Relaxed structures: AlAs/Ge on Cd0.625Mg0.375S(110)

Each layer is strained to the substrate's lattice, and an alloy is one quasirandom cell.

Bulk AlAs, strained in its (110) plane (AlAs), relaxed in r2SCAN+rVV10:
{"group": "Imm2", "cell": {"a": 3.961, "b": 4.088, "c": 5.782}, "sites": [["Al", "2b", 0, 0.5, 0.2521], ["As", "2a", 0, 0, 0.4979]]}

A superlattice of the two layers (8 Al, 8 As and 16 Ge atoms), relaxed in r2SCAN:
32
Lattice="4.0885 0 0 0 5.782 0 0 0 31.6867" pbc="T T T"
As 2.044 4.296 1.017
Al 0 5.731 0.999
As 0 1.387 3.002
Al 2.044 2.799 2.982
As 2.044 4.285 4.951
Al 0 5.703 4.972
As 0 1.396 6.944
Al 2.044 2.815 6.929
As 2.044 4.287 8.902
Al 0 5.706 8.917
As 0 1.394 10.895
Al 2.044 2.812 10.874
As 2.044 4.278 12.844
Al 0 5.69 12.864
As 0 1.405 14.829
Al 2.044 2.84 14.847
Ge 2.044 4.368 16.793
Ge 0 0.006 16.879
Ge 0 1.543 18.808
Ge 2.044 2.97 18.817
Ge 0 0.062 20.784
Ge 2.044 4.418 20.803
Ge 0 1.526 22.768
Ge 2.044 2.952 22.782
Ge 0 0.061 24.75
Ge 2.044 4.417 24.763
Ge 0 1.527 26.729
Ge 2.044 2.953 26.748
Ge 0 0.079 28.715
Ge 2.044 4.434 28.724
Ge 0 1.477 30.739
Ge 2.044 2.897 30.653
